Crystal record: NaLiAg4Cl6 (Cmmm)

This crystal was derived from NaAg2Cl3 (I4/mmm; itself a constructed crystal) by replacing 50% of the Na by Li in an ordered pattern.

We optimised the atoms and lattice with plane-wave PBEsol in GPAW, keeping the symmetry. We then ran the hybrid HSE06 (Quantum ESPRESSO) on the result. For comparison we relaxed it with the machine-learned potential PET-OMat-S+D3(BJ).

Computing times, on virtual CPUs of a shared Intel Xeon server
Method | k-points | One run
PBEsol (GPAW) | 5×5×5 | 3.7 min on 2 CPUs
r2SCAN (GPAW) | 5×5×5 | 16 min on 8 CPUs
MS-PBEl (VASP) | 5×5×5 | not given
HSE06 (Quantum ESPRESSO) | 3×3×3 | not given
DD-r2SCANH (VASP) | 3×3×3 | not given
PET-OMat-S+D3(BJ) | n/a | under 1 s on 1 CPU
One run is the wall time to compute the 12-atom cell from scratch, at fixed geometry with those k-points, plus any analysis of its bands, orbitals and charges, which differs between methods. One run of DD-r2SCANH (VASP) leaves out the run for its permittivity.

The HSE06 k-mesh misses a band edge, which was reached by a step of 0.27 eV along the PBEsol bands.

data_NaLiAg4Cl6
_symmetry_space_group_name_H-M 'Cmmm'
_symmetry_Int_Tables_number 65
_cell_length_a 5.43
_cell_length_b 16.286
_cell_length_c 5.426
_cell_angle_alpha 90
_cell_angle_beta 90
_cell_angle_gamma 90
loop_
_atom_site_label
_atom_site_fract_x
_atom_site_fract_y
_atom_site_fract_z
Li1 0 0 0
Na1 0 0.5 0.5
Cl1 0 0.5 0
Cl2 0 0 0.5
Cl3 0 0.16 0
Cl4 0 0.3285 0.5
Ag1 0 0.3323 0
Ag2 0 0.1635 0.5

At 0 K, PBEsol finds no imaginary vibration at the zone centre, though PBEsol in the program VASP finds it unstable, with imaginary vibration at the zone centre (down to 49i cm⁻¹).

Band gap (eV): PBEsol gives 1.16, HSE06 gives 2.72
Formation energy (eV/atom): PBEsol gives −0.891, PET-OMat-S+D3(BJ) gives −1.080
Volume per atom (Å³): PBEsol gives 20.00, PET-OMat-S+D3(BJ) gives 20.42
Bulk modulus (GPa): PBEsol gives 48, PET-OMat-S+D3(BJ) gives 43

In PBEsol the gap is indirect; the valence edge is mainly Ag d and Cl p; the conduction edge is mainly Ag s and Cl s. The hybrid DD-r2SCANH in the program VASP disagrees on the band gap, giving 3.69 eV. MS-PBEl in the program VASP disagrees on the volume per atom, giving 21.96 Å³.